Relaxed structures from a DFT study of these cases:
- a 2-atom In cluster on α-cristobalite SiO2(101) with 4.9 F per nm²
- a single In adatom on α-cristobalite SiO2(101) with 4.9 F per nm²
- a 3-atom In cluster on α-cristobalite SiO2(101) with 4.9 F per nm²
- a 4-atom In cluster on α-cristobalite SiO2(101) with 4.9 F per nm²
- a 5-atom In cluster on α-cristobalite SiO2(101) with 4.9 F per nm²
- a 6-atom In cluster on α-cristobalite SiO2(101) with 4.9 F per nm²

They can include metastable forms and reference structures, such as a clean host or a free molecule. Learned potentials proposed many of the starting structures, and made any amorphous part.

A slab (F8H8InO56Si32, net moment 1 μB), relaxed in r2SCAN+rVV10 with the first 40 atoms held:
105
Lattice="12.8567 0 0 -2.0524 12.6918 0 0 0 26.7" pbc="T T F"
H 7.08 2.814 2
H 3.353 5.987 2
H -0.375 9.16 2
H 8.755 12.333 2
H 1.73 0.184 2.474
H 10.859 3.357 2.474
H 7.132 6.53 2.474
H 3.405 9.703 2.474
O 5.86 1.102 3.332
O 2.133 4.275 3.332
O 11.262 7.448 3.332
O 7.535 10.621 3.332
Si 6.589 2.542 3.355
Si 2.862 5.715 3.355
Si -0.866 8.888 3.355
Si 8.264 12.061 3.355
Si 2.254 0.294 3.843
O 9.267 0.518 3.774
Si 11.383 3.467 3.843
O 5.539 3.691 3.774
Si 7.656 6.64 3.843
O 1.812 6.864 3.774
Si 3.929 9.813 3.843
O 10.941 10.037 3.774
O 0 2.816 3.898
O 9.129 5.989 3.898
O 5.402 9.162 3.898
O 1.675 12.335 3.898
Si 5.232 0.017 4.345
O 2.383 1.84 4.29
Si 1.505 3.19 4.345
O 11.512 5.013 4.29
Si 10.634 6.363 4.345
O 7.785 8.186 4.29
Si 6.907 9.536 4.345
O 4.058 11.359 4.29
O 7.806 2.578 4.414
O 4.078 5.75 4.414
O 0.351 8.923 4.414
O 9.48 12.096 4.414
Si 9.103 1.719 4.846
Si 5.376 4.892 4.845
Si 1.65 8.064 4.848
Si 10.778 11.238 4.846
O 10.408 2.673 4.866
O 6.68 5.846 4.865
O 2.953 9.021 4.863
O -0.775 12.193 4.865
O 5.262 0.655 5.83
O 1.529 3.818 5.833
O 10.657 6.991 5.834
O 6.942 10.171 5.83
O 8.899 1.126 6.332
O 5.172 4.301 6.331
O 1.464 7.462 6.331
O 10.579 10.646 6.333
Si 4.696 0.39 7.316
O 0.227 2.123 7.33
Si 0.971 3.558 7.324
O 9.358 5.291 7.329
Si 10.102 6.725 7.325
O 5.639 8.463 7.308
Si 6.38 9.897 7.316
O 1.884 11.657 7.306
O 3.663 1.556 7.725
O -0.074 4.716 7.727
O 9.059 7.888 7.728
O 5.332 11.055 7.716
Si 9.504 1.281 7.824
Si 5.782 4.458 7.82
Si 2.061 7.634 7.828
Si -1.677 10.806 7.826
O 10.974 0.623 7.897
O 7.249 3.792 7.889
O 3.534 6.976 7.916
O -0.207 10.148 7.91
O 9.646 2.835 8.239
O 5.936 6.012 8.23
O 2.214 9.204 8.182
O -1.532 12.362 8.234
Si 12.482 1.002 8.315
Si 8.755 4.17 8.313
Si 5.046 7.347 8.306
Si 1.308 10.523 8.294
O 5.909 0.413 8.38
O 2.186 3.6 8.384
O 11.314 6.768 8.386
O 7.586 9.937 8.386
O 8.515 0.507 8.833
Si 3.492 2.755 8.795
O 4.794 3.697 8.838
Si -0.234 5.921 8.794
O 1.063 6.865 8.822
Si 8.894 9.089 8.794
O 10.19 10.039 8.835
Si 5.162 12.255 8.781
F 12.518 1.557 9.784
F 8.784 4.727 9.782
F 5.137 7.925 9.771
F 1.386 11.089 9.764
F 3.286 2.156 10.227
F -0.442 5.325 10.227
F 8.684 8.498 10.23
F 4.942 11.644 10.21
In 3.069 9.076 11.944

A slab (F8H8InO56Si32, net moment 1 μB), relaxed in r2SCAN+rVV10 with the first 40 atoms held:
105
Lattice="12.8567 0 0 -2.0524 12.6918 0 0 0 26.7" pbc="T T F"
H 7.08 2.814 2
H 3.353 5.987 2
H -0.375 9.16 2
H 8.755 12.333 2
H 1.73 0.184 2.474
H 10.859 3.357 2.474
H 7.132 6.53 2.474
H 3.405 9.703 2.474
O 5.86 1.102 3.332
O 2.133 4.275 3.332
O 11.262 7.448 3.332
O 7.535 10.621 3.332
Si 6.589 2.542 3.355
Si 2.862 5.715 3.355
Si -0.866 8.888 3.355
Si 8.264 12.061 3.355
Si 2.254 0.294 3.843
O 9.267 0.518 3.774
Si 11.383 3.467 3.843
O 5.539 3.691 3.774
Si 7.656 6.64 3.843
O 1.812 6.864 3.774
Si 3.929 9.813 3.843
O 10.941 10.037 3.774
O 0 2.816 3.898
O 9.129 5.989 3.898
O 5.402 9.162 3.898
O 1.675 12.335 3.898
Si 5.232 0.017 4.345
O 2.383 1.84 4.29
Si 1.505 3.19 4.345
O 11.512 5.013 4.29
Si 10.634 6.363 4.345
O 7.785 8.186 4.29
Si 6.907 9.536 4.345
O 4.058 11.359 4.29
O 7.806 2.578 4.414
O 4.078 5.75 4.414
O 0.351 8.923 4.414
O 9.48 12.096 4.414
Si 9.104 1.718 4.846
Si 5.376 4.891 4.846
Si 1.649 8.065 4.845
Si 10.779 11.236 4.848
O 10.408 2.674 4.866
O 6.68 5.846 4.866
O 2.953 9.019 4.866
O -0.775 12.194 4.864
O 5.266 0.651 5.831
O 1.535 3.828 5.83
O 10.659 6.993 5.833
O 6.931 10.165 5.834
O 8.905 1.127 6.333
O 5.171 4.298 6.332
O 1.445 7.474 6.332
O 10.592 10.633 6.33
Si 4.706 0.381 7.317
O 0.212 2.137 7.309
Si 0.969 3.564 7.316
O 9.357 5.293 7.325
Si 10.098 6.73 7.323
O 5.625 8.465 7.324
Si 6.373 9.898 7.324
O 1.911 11.638 7.314
O 3.657 1.54 7.716
O -0.066 4.73 7.724
O 9.05 7.886 7.727
O 5.33 11.062 7.726
Si 9.506 1.287 7.827
Si 5.777 4.455 7.824
Si 2.054 7.631 7.822
Si -1.667 10.805 7.827
O 10.977 0.628 7.91
O 7.247 3.795 7.897
O 3.52 6.962 7.893
O -0.194 10.145 7.913
O 9.65 2.842 8.236
O 5.922 6.01 8.236
O 2.211 9.186 8.231
O -1.512 12.374 8.181
Si 12.492 1.002 8.295
Si 8.755 4.175 8.313
Si 5.027 7.343 8.312
Si 1.317 10.519 8.307
O 5.913 0.422 8.386
O 2.182 3.591 8.381
O 11.312 6.773 8.385
O 7.582 9.938 8.388
O 8.517 0.517 8.836
Si 3.488 2.74 8.782
O 4.788 3.683 8.835
Si -0.237 5.928 8.794
O 1.064 6.872 8.838
Si 8.893 9.092 8.793
O 10.191 10.036 8.82
Si 5.166 12.262 8.794
F 12.571 1.566 9.767
F 8.792 4.735 9.781
F 5.061 7.903 9.78
F 1.403 11.093 9.775
F 3.266 2.127 10.21
F -0.443 5.328 10.227
F 8.688 8.495 10.227
F 4.954 11.67 10.228
In -0.644 12.226 11.928

A slab (F8H8InO56Si32, net moment 1 μB), relaxed in r2SCAN+rVV10 with the first 40 atoms held:
105
Lattice="12.8567 0 0 -2.0524 12.6918 0 0 0 26.7" pbc="T T F"
H 7.08 2.814 2
H 3.353 5.987 2
H -0.375 9.16 2
H 8.755 12.333 2
H 1.73 0.184 2.474
H 10.859 3.357 2.474
H 7.132 6.53 2.474
H 3.405 9.703 2.474
O 5.86 1.102 3.332
O 2.133 4.275 3.332
O 11.262 7.448 3.332
O 7.535 10.621 3.332
Si 6.589 2.542 3.355
Si 2.862 5.715 3.355
Si -0.866 8.888 3.355
Si 8.264 12.061 3.355
Si 2.254 0.294 3.843
O 9.267 0.518 3.774
Si 11.383 3.467 3.843
O 5.539 3.691 3.774
Si 7.656 6.64 3.843
O 1.812 6.864 3.774
Si 3.929 9.813 3.843
O 10.941 10.037 3.774
O 0 2.816 3.898
O 9.129 5.989 3.898
O 5.402 9.162 3.898
O 1.675 12.335 3.898
Si 5.232 0.017 4.345
O 2.383 1.84 4.29
Si 1.505 3.19 4.345
O 11.512 5.013 4.29
Si 10.634 6.363 4.345
O 7.785 8.186 4.29
Si 6.907 9.536 4.345
O 4.058 11.359 4.29
O 7.806 2.578 4.414
O 4.078 5.75 4.414
O 0.351 8.923 4.414
O 9.48 12.096 4.414
Si 9.103 1.72 4.842
Si 5.376 4.892 4.846
Si 1.649 8.065 4.846
Si 10.778 11.237 4.847
O 10.409 2.672 4.867
O 6.68 5.847 4.865
O 2.953 9.02 4.865
O -0.774 12.193 4.865
O 5.269 0.648 5.833
O 1.534 3.814 5.836
O 10.665 6.998 5.83
O 6.94 10.167 5.832
O 8.892 1.127 6.327
O 5.179 4.296 6.332
O 1.451 7.469 6.33
O 10.578 10.646 6.332
Si 4.726 0.376 7.327
Si 0.997 3.544 7.333
O 9.382 5.283 7.312
Si 10.115 6.724 7.323
O 5.642 8.462 7.324
Si 6.4 9.888 7.326
O 1.941 11.63 7.331
O 0.271 2.101 7.353
O 3.684 1.533 7.744
O -0.052 4.697 7.743
O 9.064 7.869 7.742
O 5.361 11.054 7.739
Si 9.528 1.289 7.802
Si 5.8 4.453 7.818
Si 2.068 7.62 7.818
Si -1.657 10.781 7.821
O 10.995 0.626 7.851
O 7.27 3.792 7.879
O 3.537 6.957 7.882
O -0.177 10.138 7.864
O 9.674 2.837 8.229
O 5.944 6.008 8.228
O 2.219 9.174 8.232
O -1.521 12.335 8.248
Si 12.497 0.975 8.314
Si 8.776 4.17 8.304
Si 5.043 7.337 8.306
Si 1.324 10.507 8.305
O 5.948 0.419 8.385
O 2.222 3.599 8.381
O 11.336 6.758 8.377
O 7.616 9.926 8.38
O 8.558 0.516 8.836
Si 3.52 2.743 8.8
O 4.825 3.681 8.839
Si -0.22 5.91 8.796
O 1.085 6.851 8.834
Si 8.915 9.076 8.813
O 10.244 9.978 8.83
Si 5.2 12.263 8.79
F 12.489 1.533 9.789
F 8.81 4.733 9.77
F 5.072 7.894 9.776
F 1.349 11.062 9.776
F 3.302 2.159 10.237
F -0.43 5.328 10.235
F 8.696 8.463 10.237
F 5.021 11.691 10.242
In 8.063 12.561 11.541

A slab (F8H8InO56Si32, net moment 1 μB), relaxed in r2SCAN+rVV10 with the first 40 atoms held:
105
Lattice="12.8567 0 0 -2.0524 12.6918 0 0 0 26.7" pbc="T T F"
H 7.08 2.814 2
H 3.353 5.987 2
H -0.375 9.16 2
H 8.755 12.333 2
H 1.73 0.184 2.474
H 10.859 3.357 2.474
H 7.132 6.53 2.474
H 3.405 9.703 2.474
O 5.86 1.102 3.332
O 2.133 4.275 3.332
O 11.262 7.448 3.332
O 7.535 10.621 3.332
Si 6.589 2.542 3.355
Si 2.862 5.715 3.355
Si -0.866 8.888 3.355
Si 8.264 12.061 3.355
Si 2.254 0.294 3.843
O 9.267 0.518 3.774
Si 11.383 3.467 3.843
O 5.539 3.691 3.774
Si 7.656 6.64 3.843
O 1.812 6.864 3.774
Si 3.929 9.813 3.843
O 10.941 10.037 3.774
O 0 2.816 3.898
O 9.129 5.989 3.898
O 5.402 9.162 3.898
O 1.675 12.335 3.898
Si 5.232 0.017 4.345
O 2.383 1.84 4.29
Si 1.505 3.19 4.345
O 11.512 5.013 4.29
Si 10.634 6.363 4.345
O 7.785 8.186 4.29
Si 6.907 9.536 4.345
O 4.058 11.359 4.29
O 7.806 2.578 4.414
O 4.078 5.75 4.414
O 0.351 8.923 4.414
O 9.48 12.096 4.414
Si 9.104 1.719 4.846
Si 5.377 4.892 4.846
Si 1.649 8.065 4.845
Si 10.778 11.238 4.846
O 10.408 2.673 4.865
O 6.68 5.847 4.865
O 2.953 9.02 4.865
O -0.775 12.193 4.865
O 5.262 0.653 5.83
O 1.536 3.817 5.834
O 10.661 6.989 5.835
O 6.939 10.166 5.832
O 8.9 1.127 6.332
O 5.175 4.3 6.331
O 1.447 7.473 6.331
O 10.582 10.643 6.332
Si 4.696 0.37 7.312
O 0.224 2.121 7.322
Si 0.975 3.551 7.322
O 9.367 5.286 7.335
Si 10.107 6.72 7.326
O 5.633 8.464 7.317
Si 6.38 9.896 7.32
O 1.886 11.635 7.293
O 3.663 1.535 7.731
O -0.059 4.718 7.728
O 9.067 7.885 7.73
O 5.335 11.055 7.727
Si 9.507 1.28 7.824
Si 5.786 4.461 7.821
Si 2.056 7.633 7.82
Si -1.675 10.803 7.825
O 10.978 0.619 7.895
O 7.253 3.799 7.891
O 3.525 6.97 7.894
O -0.207 10.139 7.914
O 9.651 2.832 8.242
O 5.931 6.016 8.233
O 2.201 9.189 8.229
O -1.527 12.359 8.231
Si 12.484 0.998 8.309
Si 8.758 4.167 8.324
Si 5.034 7.346 8.308
Si 1.306 10.521 8.3
O 5.899 0.387 8.386
O 2.183 3.58 8.392
O 11.323 6.768 8.386
O 7.589 9.932 8.387
O 8.527 0.496 8.832
Si 3.501 2.747 8.785
O 4.786 3.704 8.829
Si -0.227 5.92 8.794
O 1.072 6.867 8.837
Si 8.897 9.087 8.795
O 10.192 10.04 8.837
Si 5.169 12.258 8.792
F 12.527 1.556 9.778
F 8.801 4.735 9.787
F 5.072 7.911 9.774
F 1.377 11.105 9.76
F 3.306 2.15 10.23
F -0.431 5.326 10.228
F 8.692 8.496 10.23
F 4.955 11.64 10.225
In 5.727 1.238 11.961

A slab (F8H8InO56Si32, net moment 1 μB), relaxed in PBEsol with the first 40 atoms held:
105
Lattice="12.8567 0 0 -2.0524 12.6918 0 0 0 26.7" pbc="T T F"
H 7.08 2.814 2
H 3.353 5.987 2
H -0.375 9.16 2
H 8.755 12.333 2
H 1.73 0.184 2.474
H 10.859 3.357 2.474
H 7.132 6.53 2.474
H 3.405 9.703 2.474
O 5.86 1.102 3.332
O 2.133 4.275 3.332
O 11.262 7.448 3.332
O 7.535 10.621 3.332
Si 6.589 2.542 3.355
Si 2.862 5.715 3.355
Si -0.866 8.888 3.355
Si 8.264 12.061 3.355
Si 2.254 0.294 3.843
O 9.267 0.518 3.774
Si 11.383 3.467 3.843
O 5.539 3.691 3.774
Si 7.656 6.64 3.843
O 1.812 6.864 3.774
Si 3.929 9.813 3.843
O 10.941 10.037 3.774
O 0 2.816 3.898
O 9.129 5.989 3.898
O 5.402 9.162 3.898
O 1.675 12.335 3.898
Si 5.232 0.017 4.345
O 2.383 1.84 4.29
Si 1.505 3.19 4.345
O 11.512 5.013 4.29
Si 10.634 6.363 4.345
O 7.785 8.186 4.29
Si 6.907 9.536 4.345
O 4.058 11.359 4.29
O 7.806 2.578 4.414
O 4.078 5.75 4.414
O 0.351 8.923 4.414
O 9.48 12.096 4.414
Si 9.106 1.719 4.854
O 10.414 2.674 4.884
Si 5.379 4.891 4.858
O 6.686 5.848 4.882
Si 1.652 8.064 4.858
O 2.959 9.022 4.882
Si 10.781 11.236 4.86
O -0.768 12.195 4.881
O 5.27 0.642 5.846
O 1.532 3.805 5.849
O 10.663 6.992 5.843
O 6.937 10.162 5.844
O 8.889 1.135 6.352
O 5.18 4.301 6.355
O 1.454 7.474 6.354
O 10.582 10.65 6.357
Si 10.119 6.736 7.348
Si 4.734 0.385 7.352
O 0.27 2.107 7.409
Si 1.002 3.55 7.359
O 9.381 5.293 7.362
O 5.638 8.472 7.373
Si 6.407 9.897 7.351
O 1.943 11.637 7.382
Si 9.535 1.297 7.832
O 3.687 1.549 7.762
Si 5.804 4.462 7.848
O -0.051 4.712 7.761
Si 2.074 7.627 7.849
O 9.065 7.889 7.765
O 5.363 11.072 7.755
O 11.001 0.617 7.876
O 7.273 3.781 7.914
O 3.542 6.945 7.918
O -0.171 10.127 7.899
Si -1.65 10.788 7.853
O 9.692 2.846 8.274
O 5.965 6.017 8.273
O 2.243 9.182 8.277
O -1.493 12.343 8.291
O 5.958 0.447 8.416
Si 12.497 0.973 8.372
O 2.229 3.625 8.413
Si 8.776 4.175 8.356
O 11.343 6.785 8.409
Si 5.045 7.341 8.361
O 7.622 9.955 8.415
Si 1.328 10.509 8.361
Si 3.524 2.754 8.835
Si -0.215 5.921 8.83
Si 5.207 12.275 8.823
O 8.566 0.537 8.89
O 4.833 3.695 8.889
O 1.094 6.864 8.883
Si 8.92 9.092 8.852
O 10.258 9.992 8.883
F 8.8 4.715 9.839
F 5.063 7.881 9.846
F 1.344 11.048 9.846
F 12.48 1.525 9.858
F 3.3 2.165 10.278
F -0.434 5.333 10.275
F 8.694 8.475 10.283
F 5.017 11.703 10.283
In 8.117 12.375 11.573

A slab (F8H8InO56Si32, net moment 1 μB), relaxed in rev-vdW-DF2 with the first 40 atoms held:
105
Lattice="12.8567 0 0 -2.0524 12.6918 0 0 0 26.7" pbc="T T F"
H 7.08 2.814 2
H 3.353 5.987 2
H -0.375 9.16 2
H 8.755 12.333 2
H 1.73 0.184 2.474
H 10.859 3.357 2.474
H 7.132 6.53 2.474
H 3.405 9.703 2.474
O 5.86 1.102 3.332
O 2.133 4.275 3.332
O 11.262 7.448 3.332
O 7.535 10.621 3.332
Si 6.589 2.542 3.355
Si 2.862 5.715 3.355
Si -0.866 8.888 3.355
Si 8.264 12.061 3.355
Si 2.254 0.294 3.843
O 9.267 0.518 3.774
Si 11.383 3.467 3.843
O 5.539 3.691 3.774
Si 7.656 6.64 3.843
O 1.812 6.864 3.774
Si 3.929 9.813 3.843
O 10.941 10.037 3.774
O 0 2.816 3.898
O 9.129 5.989 3.898
O 5.402 9.162 3.898
O 1.675 12.335 3.898
Si 5.232 0.017 4.345
O 2.383 1.84 4.29
Si 1.505 3.19 4.345
O 11.512 5.013 4.29
Si 10.634 6.363 4.345
O 7.785 8.186 4.29
Si 6.907 9.536 4.345
O 4.058 11.359 4.29
O 7.806 2.578 4.414
O 4.078 5.75 4.414
O 0.351 8.923 4.414
O 9.48 12.096 4.414
Si 9.104 1.716 4.861
O 10.416 2.673 4.894
Si 5.378 4.888 4.865
O 6.688 5.848 4.892
Si 1.65 8.061 4.865
O 2.961 9.021 4.892
Si 10.779 11.233 4.867
O -0.767 12.194 4.891
O 5.269 0.655 5.845
O 1.536 3.821 5.847
O 10.664 7.003 5.843
O 6.94 10.173 5.843
O 8.879 1.115 6.354
O 5.17 4.284 6.358
O 1.443 7.456 6.357
O 10.569 10.631 6.359
Si 4.713 0.38 7.344
Si 0.983 3.547 7.348
O 9.372 5.272 7.331
Si 10.1 6.727 7.341
O 5.633 8.451 7.339
Si 6.388 9.892 7.343
O 1.933 11.619 7.346
O 0.262 2.091 7.364
O 5.327 11.057 7.748
Si 9.53 1.268 7.836
O 3.651 1.536 7.755
O -0.085 4.7 7.753
O 9.031 7.873 7.755
O 10.998 0.582 7.875
O 7.271 3.749 7.914
Si 5.8 4.436 7.853
O 3.539 6.915 7.917
Si 2.069 7.603 7.854
O -0.175 10.096 7.897
Si -1.656 10.764 7.856
Si 12.502 0.962 8.347
O 9.7 2.823 8.271
Si 8.78 4.155 8.342
O 5.972 5.997 8.27
Si 5.048 7.324 8.345
O 2.248 9.164 8.274
Si 1.329 10.494 8.344
O -1.489 12.326 8.285
O 5.93 0.441 8.422
O 2.202 3.618 8.421
O 11.316 6.777 8.418
O 7.595 9.949 8.424
Si 3.497 2.739 8.838
Si -0.24 5.906 8.834
Si 5.179 12.259 8.826
O 8.554 0.506 8.891
O 4.817 3.673 8.891
O 1.078 6.843 8.885
Si 8.894 9.074 8.853
O 10.237 9.974 8.885
F 12.49 1.536 9.831
F 8.812 4.722 9.822
F 5.075 7.894 9.825
F 1.352 11.061 9.825
F 3.271 2.137 10.282
F -0.46 5.304 10.279
F 8.665 8.446 10.286
F 4.985 11.671 10.285
In 8.095 12.442 11.746

A slab (F8H8In2O56Si32, net moment 2 μB), relaxed in r2SCAN+rVV10 with the first 40 atoms held:
106
Lattice="12.8567 0 0 -2.0524 12.6918 0 0 0 26.7" pbc="T T F"
H 7.08 2.814 2
H 3.353 5.987 2
H -0.375 9.16 2
H 8.755 12.333 2
H 1.73 0.184 2.474
H 10.859 3.357 2.474
H 7.132 6.53 2.474
H 3.405 9.703 2.474
O 5.86 1.102 3.332
O 2.133 4.275 3.332
O 11.262 7.448 3.332
O 7.535 10.621 3.332
Si 6.589 2.542 3.355
Si 2.862 5.715 3.355
Si -0.866 8.888 3.355
Si 8.264 12.061 3.355
Si 2.254 0.294 3.843
O 9.267 0.518 3.774
Si 11.383 3.467 3.843
O 5.539 3.691 3.774
Si 7.656 6.64 3.843
O 1.812 6.864 3.774
Si 3.929 9.813 3.843
O 10.941 10.037 3.774
O 0 2.816 3.898
O 9.129 5.989 3.898
O 5.402 9.162 3.898
O 1.675 12.335 3.898
Si 5.232 0.017 4.345
O 2.383 1.84 4.29
Si 1.505 3.19 4.345
O 11.512 5.013 4.29
Si 10.634 6.363 4.345
O 7.785 8.186 4.29
Si 6.907 9.536 4.345
O 4.058 11.359 4.29
O 7.806 2.578 4.414
O 4.078 5.75 4.414
O 0.351 8.923 4.414
O 9.48 12.096 4.414
Si 9.103 1.718 4.848
Si 5.377 4.892 4.845
Si 1.649 8.064 4.847
Si 10.778 11.237 4.846
O 10.409 2.672 4.867
O 6.681 5.847 4.867
O 2.953 9.019 4.867
O -0.774 12.193 4.868
O 5.262 0.645 5.836
O 1.537 3.819 5.835
O 10.666 6.996 5.832
O 6.935 10.166 5.833
O 8.899 1.127 6.334
O 5.175 4.299 6.331
O 1.447 7.468 6.332
O 10.575 10.642 6.33
Si 4.709 0.358 7.323
O 0.238 2.099 7.308
Si 0.968 3.54 7.318
O 9.385 5.266 7.3
Si 10.109 6.711 7.32
O 5.632 8.45 7.308
Si 6.374 9.887 7.321
O 1.911 11.616 7.311
O 3.649 1.51 7.731
O -0.074 4.696 7.733
O 9.056 7.862 7.732
O 5.324 11.042 7.727
Si 9.51 1.269 7.827
Si 5.797 4.454 7.817
Si 2.056 7.617 7.825
Si -1.674 10.787 7.822
O 10.983 0.61 7.883
O 7.267 3.798 7.88
O 3.526 6.953 7.889
O -0.202 10.127 7.889
O 9.659 2.821 8.25
O 5.93 6.006 8.238
O 2.202 9.171 8.243
O -1.523 12.343 8.237
Si 12.489 0.985 8.304
Si 8.776 4.164 8.311
Si 5.033 7.339 8.309
Si 1.306 10.504 8.309
O 5.915 0.402 8.394
O 2.182 3.571 8.387
O 11.322 6.756 8.385
O 7.588 9.92 8.384
O 8.536 0.474 8.83
Si 3.498 2.732 8.77
O 4.804 3.664 8.817
Si -0.234 5.902 8.799
O 1.073 6.839 8.834
Si 8.893 9.069 8.796
O 10.195 10.014 8.83
Si 5.171 12.24 8.804
F 12.536 1.56 9.767
F 8.837 4.774 9.759
F 5.07 7.916 9.77
F 1.341 11.087 9.769
F 3.313 2.15 10.226
F -0.442 5.307 10.233
F 8.687 8.482 10.233
F 4.961 11.629 10.231
In 6.406 2.601 11.599
In 3.774 3.125 12.969

A slab (F8H8In2O56Si32, net moment 2 μB), relaxed in r2SCAN+rVV10 with the first 40 atoms held:
106
Lattice="12.8567 0 0 -2.0524 12.6918 0 0 0 26.7" pbc="T T F"
H 7.08 2.814 2
H 3.353 5.987 2
H -0.375 9.16 2
H 8.755 12.333 2
H 1.73 0.184 2.474
H 10.859 3.357 2.474
H 7.132 6.53 2.474
H 3.405 9.703 2.474
O 5.86 1.102 3.332
O 2.133 4.275 3.332
O 11.262 7.448 3.332
O 7.535 10.621 3.332
Si 6.589 2.542 3.355
Si 2.862 5.715 3.355
Si -0.866 8.888 3.355
Si 8.264 12.061 3.355
Si 2.254 0.294 3.843
O 9.267 0.518 3.774
Si 11.383 3.467 3.843
O 5.539 3.691 3.774
Si 7.656 6.64 3.843
O 1.812 6.864 3.774
Si 3.929 9.813 3.843
O 10.941 10.037 3.774
O 0 2.816 3.898
O 9.129 5.989 3.898
O 5.402 9.162 3.898
O 1.675 12.335 3.898
Si 5.232 0.017 4.345
O 2.383 1.84 4.29
Si 1.505 3.19 4.345
O 11.512 5.013 4.29
Si 10.634 6.363 4.345
O 7.785 8.186 4.29
Si 6.907 9.536 4.345
O 4.058 11.359 4.29
O 7.806 2.578 4.414
O 4.078 5.75 4.414
O 0.351 8.923 4.414
O 9.48 12.096 4.414
Si 9.104 1.718 4.846
Si 5.376 4.891 4.846
Si 1.65 8.065 4.846
Si 10.778 11.237 4.847
O 10.408 2.674 4.867
O 6.68 5.847 4.867
O 2.954 9.02 4.866
O -0.774 12.192 4.867
O 5.262 0.649 5.833
O 1.532 3.82 5.833
O 10.66 6.993 5.834
O 6.942 10.173 5.83
O 8.9 1.123 6.331
O 5.171 4.299 6.332
O 1.457 7.469 6.332
O 10.574 10.641 6.332
Si 4.702 0.376 7.322
O 0.236 2.112 7.324
Si 0.975 3.549 7.324
O 9.361 5.285 7.321
Si 10.104 6.72 7.324
O 5.642 8.46 7.302
Si 6.382 9.899 7.316
O 1.901 11.636 7.313
O 3.663 1.54 7.729
O -0.074 4.704 7.732
O 9.058 7.879 7.732
O 5.332 11.052 7.724
Si 9.51 1.277 7.822
Si 5.783 4.45 7.822
Si 2.054 7.631 7.827
Si -1.673 10.796 7.823
O 10.98 0.616 7.889
O 7.252 3.787 7.887
O 3.53 6.975 7.913
O -0.203 10.133 7.892
O 9.656 2.832 8.235
O 5.935 6.008 8.231
O 2.205 9.189 8.227
O -1.526 12.351 8.234
Si 12.488 0.992 8.311
Si 8.76 4.165 8.309
Si 5.046 7.342 8.292
Si 1.303 10.519 8.309
O 5.915 0.41 8.386
O 2.191 3.592 8.385
O 11.315 6.76 8.388
O 7.589 9.934 8.385
O 8.523 0.506 8.833
Si 3.495 2.742 8.797
O 4.798 3.686 8.838
Si -0.235 5.91 8.797
O 1.064 6.854 8.825
Si 8.896 9.084 8.795
O 10.197 10.026 8.836
Si 5.169 12.253 8.794
F 12.523 1.553 9.778
F 8.792 4.729 9.776
F 5.122 7.929 9.762
F 1.341 11.096 9.771
F 3.285 2.148 10.23
F -0.443 5.318 10.231
F 8.676 8.493 10.231
F 4.966 11.653 10.227
In 3.09 8.086 11.944
In 5.896 8.381 12.931

A slab (F8H8In2O56Si32, net moment 2 μB), relaxed in r2SCAN+rVV10 with the first 40 atoms held:
106
Lattice="12.8567 0 0 -2.0524 12.6918 0 0 0 26.7" pbc="T T F"
H 7.08 2.814 2
H 3.353 5.987 2
H -0.375 9.16 2
H 8.755 12.333 2
H 1.73 0.184 2.474
H 10.859 3.357 2.474
H 7.132 6.53 2.474
H 3.405 9.703 2.474
O 5.86 1.102 3.332
O 2.133 4.275 3.332
O 11.262 7.448 3.332
O 7.535 10.621 3.332
Si 6.589 2.542 3.355
Si 2.862 5.715 3.355
Si -0.866 8.888 3.355
Si 8.264 12.061 3.355
Si 2.254 0.294 3.843
O 9.267 0.518 3.774
Si 11.383 3.467 3.843
O 5.539 3.691 3.774
Si 7.656 6.64 3.843
O 1.812 6.864 3.774
Si 3.929 9.813 3.843
O 10.941 10.037 3.774
O 0 2.816 3.898
O 9.129 5.989 3.898
O 5.402 9.162 3.898
O 1.675 12.335 3.898
Si 5.232 0.017 4.345
O 2.383 1.84 4.29
Si 1.505 3.19 4.345
O 11.512 5.013 4.29
Si 10.634 6.363 4.345
O 7.785 8.186 4.29
Si 6.907 9.536 4.345
O 4.058 11.359 4.29
O 7.806 2.578 4.414
O 4.078 5.75 4.414
O 0.351 8.923 4.414
O 9.48 12.096 4.414
Si 9.104 1.718 4.846
Si 5.376 4.891 4.846
Si 1.65 8.066 4.845
Si 10.778 11.237 4.848
O 10.408 2.674 4.868
O 6.681 5.846 4.867
O 2.954 9.02 4.867
O -0.774 12.193 4.866
O 5.263 0.645 5.834
O 1.532 3.82 5.835
O 10.661 6.993 5.834
O 6.939 10.164 5.834
O 8.9 1.122 6.33
O 5.174 4.296 6.332
O 1.447 7.473 6.33
O 10.578 10.644 6.334
Si 4.706 0.351 7.32
O 0.247 2.072 7.291
Si 0.979 3.512 7.319
O 9.362 5.266 7.301
Si 10.099 6.705 7.317
O 5.652 8.438 7.309
Si 6.385 9.879 7.323
O 1.924 11.601 7.298
O 3.654 1.502 7.737
O -0.091 4.646 7.749
O 9.056 7.857 7.741
O 5.333 11.031 7.734
Si 9.509 1.267 7.822
Si 5.781 4.439 7.825
Si 2.064 7.615 7.819
Si -1.669 10.784 7.828
O 10.98 0.604 7.888
O 7.251 3.775 7.893
O 3.534 6.956 7.881
O -0.196 10.128 7.887
O 9.657 2.822 8.239
O 5.93 5.991 8.249
Si 12.49 0.978 8.303
Si 8.761 4.155 8.303
Si 5.041 7.33 8.308
O 2.197 9.162 8.259
Si 1.311 10.504 8.313
O -1.528 12.335 8.257
O 5.917 0.393 8.386
O 2.185 3.556 8.388
O 11.32 6.732 8.377
O 7.595 9.921 8.388
O 8.525 0.492 8.831
Si 3.496 2.711 8.798
O 4.794 3.658 8.829
Si -0.231 5.883 8.769
O 1.08 6.804 8.806
Si 8.897 9.067 8.802
O 10.201 10.005 8.831
Si 5.171 12.238 8.797
F 12.527 1.581 9.756
F 8.811 4.735 9.763
F 5.077 7.91 9.768
F 1.366 11.119 9.758
F 3.29 2.126 10.236
F -0.439 5.34 10.239
F 8.687 8.479 10.238
F 4.968 11.65 10.235
In -0.156 8.286 11.823
In 0.916 5.735 12.932
